Relaxed crystal structures

NpCuPO (P4/nmm), relaxed in PBE:
{"group": "P4/nmm", "origin": 2, "cell": {"a": 3.769, "c": 8.226}, "sites": [["Np", "2c", 0.25, 0.25, 0.3399], ["Cu", "2a", 0.75, 0.25, 0], ["P", "2c", 0.25, 0.25, 0.825], ["O", "2b", 0.75, 0.25, 0.5]]}

K2NpO4 (I4/mmm), relaxed in PBE:
{"group": "I4/mmm", "cell": {"a": 4.34, "c": 13.341}, "sites": [["Np", "2a", 0, 0, 0], ["K", "4e", 0, 0, 0.3497], ["O", "4c", 0, 0.5, 0], ["O", "4e", 0, 0, 0.144]]}

CaNpO4 (R-3m), relaxed in PBE:
{"group": "R-3m", "cell": {"a": 3.886, "c": 17.647}, "sites": [["Np", "3a", 0, 0, 0], ["Ca", "3b", 0, 0, 0.5], ["O", "6c", 0, 0, 0.1114], ["O", "6c", 0, 0, 0.3631]]}

NpSiO4 (I41/amd), relaxed in PBE:
{"group": "I4_1/amd", "origin": 2, "cell": {"a": 7.054, "c": 6.241}, "sites": [["Np", "4a", 0, 0.75, 0.125], ["Si", "4b", 0, 0.25, 0.375], ["O", "16h", 0, 0.0718, 0.2042]]}

CeO2 (Fm-3m), no spin, relaxed in PBE:
{"group": "Fm-3m", "cell": {"a": 5.464}, "sites": [["Ce", "4a", 0, 0, 0], ["O", "8c", 0.25, 0.25, 0.25]]}

KNpO3 (Pm-3m), relaxed in PBE:
{"group": "Pm-3m", "cell": {"a": 4.296}, "sites": [["K", "1a", 0, 0, 0], ["Np", "1b", 0.5, 0.5, 0.5], ["O", "3c", 0, 0.5, 0.5]]}

Na4NpO5 (I4/m), relaxed in PBE:
{"group": "I4/m", "cell": {"a": 7.662, "c": 4.635}, "sites": [["Np", "2a", 0, 0, 0], ["Na", "8h", 0.1996, 0.3955, 0], ["O", "2b", 0, 0, 0.5], ["O", "8h", 0.2523, 0.0742, 0]]}

Np2O2Te (I4/mmm), relaxed in PBE:
{"group": "I4/mmm", "cell": {"a": 3.96, "c": 12.502}, "sites": [["Np", "4e", 0, 0, 0.3453], ["Te", "2a", 0, 0, 0], ["O", "4d", 0, 0.5, 0.25]]}

Np2SbO2 (I4/mmm), relaxed in PBE:
{"group": "I4/mmm", "cell": {"a": 3.917, "c": 12.263}, "sites": [["Np", "4e", 0, 0, 0.3486], ["Sb", "2a", 0, 0, 0], ["O", "4d", 0, 0.5, 0.25]]}

NpSb (Fm-3m), relaxed in PBE:
{"group": "Fm-3m", "cell": {"a": 6.254}, "sites": [["Np", "4a", 0, 0, 0], ["Sb", "4b", 0.5, 0.5, 0.5]]}

BiNp2O2 (I4/mmm), relaxed in PBE:
{"group": "I4/mmm", "cell": {"a": 3.965, "c": 12.863}, "sites": [["Np", "4e", 0, 0, 0.3413], ["Bi", "2a", 0, 0, 0], ["O", "4d", 0, 0.5, 0.25]]}

Np2SnO2 (I4/mmm), relaxed in PBE:
{"group": "I4/mmm", "cell": {"a": 3.88, "c": 12.885}, "sites": [["Np", "4e", 0, 0, 0.3441], ["Sn", "2a", 0, 0, 0], ["O", "4d", 0, 0.5, 0.25]]}

RbNpO4 (Amm2), relaxed in PBE:
{"group": "Amm2", "cell": {"a": 4.241, "b": 4.244, "c": 13.041}, "sites": [["Np", "2a", 0, 0, 0], ["Rb", "2b", 0.5, 0, 0.7055], ["O", "2a", 0, 0, 0.1423], ["O", "2a", 0, 0, 0.8592], ["O", "2a", 0, 0, 0.5059], ["O", "2b", 0.5, 0, 0.0043]]}

KNpO2(PO4) (P4/nmm), relaxed in PBE:
{"group": "P4/nmm", "origin": 2, "cell": {"a": 7.046, "c": 6.873}, "sites": [["Np", "2c", 0.25, 0.25, 0.126], ["P", "2a", 0.75, 0.25, 0], ["K", "2b", 0.75, 0.25, 0.5], ["O", "2c", 0.25, 0.25, 0.388], ["O", "2c", 0.25, 0.25, 0.8672], ["O", "8i", 0.25, 0.5742, 0.1366]]}

NpBi (Fm-3m), relaxed in PBE:
{"group": "Fm-3m", "cell": {"a": 6.425}, "sites": [["Np", "4a", 0, 0, 0], ["Bi", "4b", 0.5, 0.5, 0.5]]}
